Relaxed structures: VPt2Pd6

Films of VPt2Pd6 with (100) faces were cut to different thicknesses. Each has the bulk's composition, and bare surfaces. Indices refer to the conventional cell of the ordered crystal (Fmmm). On the tetragonal axes of the simpler crystal in which V and Pt aren't told apart, (100) is of the type {110}. The in-plane lattice was held at the bulk's, and all atoms relaxed.

The (100) surface of VPt2Pd6 (Fmmm), 3.8 Å film, relaxed in r2SCAN:
18
Lattice="8.2719 -0.0012 0 -0.0272 8.2718 0 0 0 14.9213" pbc="T T F"
Pd 1.414 1.419 6.326
Pd 6.83 6.852 6.326
Pt 6.856 1.41 6.401
Pt 1.389 6.861 6.401
Pd 4.122 1.577 6.565
Pd 1.564 4.127 6.565
Pd 6.681 4.143 6.565
Pd 4.122 6.694 6.565
V 4.122 4.135 7.217
V 0 0 7.704
Pd 2.559 0.008 8.357
Pd 0 2.559 8.357
Pd 8.245 5.712 8.357
Pd 5.686 8.263 8.357
Pt 5.538 2.724 8.52
Pt 2.707 5.547 8.52
Pd 2.708 2.716 8.596
Pd 5.537 5.554 8.596

The (100) surface of VPt2Pd6 (Fmmm), 3.8 Å film, relaxed in PBEsol:
18
Lattice="8.21 -0.0006 0 -0.0264 8.2099 0 0 0 14.9213" pbc="T T F"
Pd 1.394 1.398 6.402
Pd 6.79 6.811 6.402
Pt 6.821 1.384 6.467
Pd 4.098 1.498 6.546
Pd 1.485 4.103 6.546
Pd 6.698 4.106 6.546
Pd 4.085 6.711 6.546
Pt 1.363 6.825 6.467
V 4.092 4.105 7.1
V 0 0 7.821
Pd 2.607 0.002 8.376
Pd -0.006 2.607 8.376
Pd 8.19 5.603 8.376
Pd 5.577 8.208 8.376
Pd 2.698 2.706 8.52
Pt 5.481 2.72 8.454
Pt 2.702 5.49 8.454
Pd 5.486 5.503 8.52

The (100) surface of VPt2Pd6 (Fmmm), 5.8 Å film, relaxed in r2SCAN:
27
Lattice="8.2719 -0.0012 0 -0.0272 8.2718 0 0 0 16.8426" pbc="T T F"
Pd 4.179 1.584 6.417
Pd 6.673 4.087 6.417
Pd 1.571 4.184 6.417
Pd 4.066 6.686 6.417
Pd 1.358 1.362 6.48
Pd 6.886 6.908 6.48
Pt 6.981 1.285 6.6
Pt 1.263 6.985 6.6
V 4.122 4.135 6.804
V 0 0 8.421
Pd 2.781 0.031 8.421
Pd 2.734 2.742 8.421
Pd 0.022 2.781 8.421
Pt 5.498 2.764 8.421
Pt 2.747 5.506 8.421
Pd 5.511 5.528 8.421
Pd 8.223 5.49 8.421
Pd 5.464 8.24 8.421
V 4.122 4.135 10.039
Pt 6.981 1.285 10.243
Pt 1.263 6.985 10.243
Pd 1.358 1.362 10.362
Pd 4.179 1.584 10.425
Pd 6.673 4.087 10.425
Pd 1.571 4.184 10.425
Pd 4.066 6.686 10.425
Pd 6.886 6.908 10.362

The (100) surface of VPt2Pd6 (Fmmm), 5.8 Å film, relaxed in PBEsol:
27
Lattice="8.21 -0.0006 0 -0.0264 8.2099 0 0 0 16.8426" pbc="T T F"
Pd 1.343 1.347 6.497
Pd 4.141 1.51 6.473
Pd 1.497 4.145 6.473
Pd 6.687 4.064 6.473
Pd 4.043 6.699 6.473
Pd 6.841 6.863 6.497
Pt 6.906 1.299 6.596
Pt 1.277 6.91 6.596
V 4.092 4.105 6.774
V 0 0 8.421
Pd 2.741 0.028 8.421
Pd 0.019 2.741 8.421
Pd 2.72 2.728 8.421
Pt 5.447 2.754 8.421
Pt 2.737 5.456 8.421
Pd 5.464 5.481 8.421
Pd 8.164 5.468 8.421
Pd 5.443 8.181 8.421
V 4.092 4.105 10.068
Pt 6.906 1.299 10.247
Pt 1.277 6.91 10.247
Pd 1.343 1.347 10.346
Pd 6.841 6.863 10.346
Pd 4.141 1.51 10.37
Pd 1.497 4.145 10.37
Pd 6.687 4.064 10.37
Pd 4.043 6.699 10.37

The (100) surface of VPt2Pd6 (Fmmm), 7.7 Å film, relaxed in r2SCAN:
36
Lattice="8.2719 -0.0012 0 -0.0272 8.2718 0 0 0 18.7638" pbc="T T F"
Pd 1.349 1.353 6.447
Pd 4.174 1.617 6.421
Pd 6.641 4.092 6.421
Pd 1.604 4.179 6.421
Pd 4.071 6.654 6.421
Pd 6.896 6.917 6.447
Pt 6.927 1.339 6.559
Pt 1.317 6.932 6.559
V 4.122 4.135 6.849
V 0 0 8.215
Pd 2.774 0.013 8.361
Pd 0.004 2.774 8.361
Pd 2.75 2.758 8.434
Pd 5.495 5.512 8.434
Pd 8.24 5.497 8.361
Pd 5.471 8.257 8.361
Pt 5.446 2.816 8.499
Pt 2.799 5.455 8.499
Pt 6.948 1.318 10.265
Pd 1.373 1.377 10.33
Pd 6.872 6.894 10.33
Pt 1.296 6.952 10.265
Pd 4.118 1.361 10.403
Pd 1.348 4.122 10.403
Pd 6.896 4.148 10.403
Pd 4.127 6.909 10.403
V 4.122 4.135 10.549
V 0 0 11.914
Pt 5.467 2.795 12.205
Pt 2.778 5.476 12.205
Pd 5.753 0.042 12.343
Pd 8.22 2.517 12.343
Pd 2.773 2.782 12.317
Pd 5.471 5.489 12.317
Pd 0.024 5.754 12.343
Pd 2.491 8.228 12.343

The (100) surface of VPt2Pd6 (Fmmm), 7.7 Å film, relaxed in PBEsol:
36
Lattice="8.21 -0.0006 0 -0.0264 8.2099 0 0 0 18.7638" pbc="T T F"
Pd 1.336 1.34 6.484
Pd 4.134 1.533 6.471
Pd 1.52 4.138 6.471
Pd 6.663 4.071 6.471
Pd 4.05 6.676 6.471
Pd 6.848 6.87 6.484
Pt 6.868 1.337 6.575
Pt 1.316 6.872 6.575
V 4.092 4.105 6.816
V 0 0 8.261
Pd 2.74 0.011 8.387
Pd 0.002 2.74 8.387
Pd 2.735 2.744 8.431
Pd 5.448 5.465 8.431
Pd 8.181 5.47 8.387
Pd 5.444 8.199 8.387
Pt 5.413 2.787 8.47
Pt 2.77 5.422 8.47
Pt 6.889 1.317 10.293
Pd 1.356 1.361 10.333
Pd 6.827 6.849 10.333
Pt 1.295 6.893 10.293
Pd 4.09 1.365 10.377
Pd 1.352 4.094 10.377
Pd 6.831 4.115 10.377
Pd 4.094 6.844 10.377
V 4.092 4.105 10.503
V 0 0 11.948
Pt 5.434 2.767 12.189
Pt 2.749 5.443 12.189
Pd 5.639 0.033 12.293
Pd 8.168 2.571 12.293
Pd 2.756 2.765 12.28
Pd 5.427 5.444 12.28
Pd 0.015 5.639 12.293
Pd 2.545 8.176 12.293
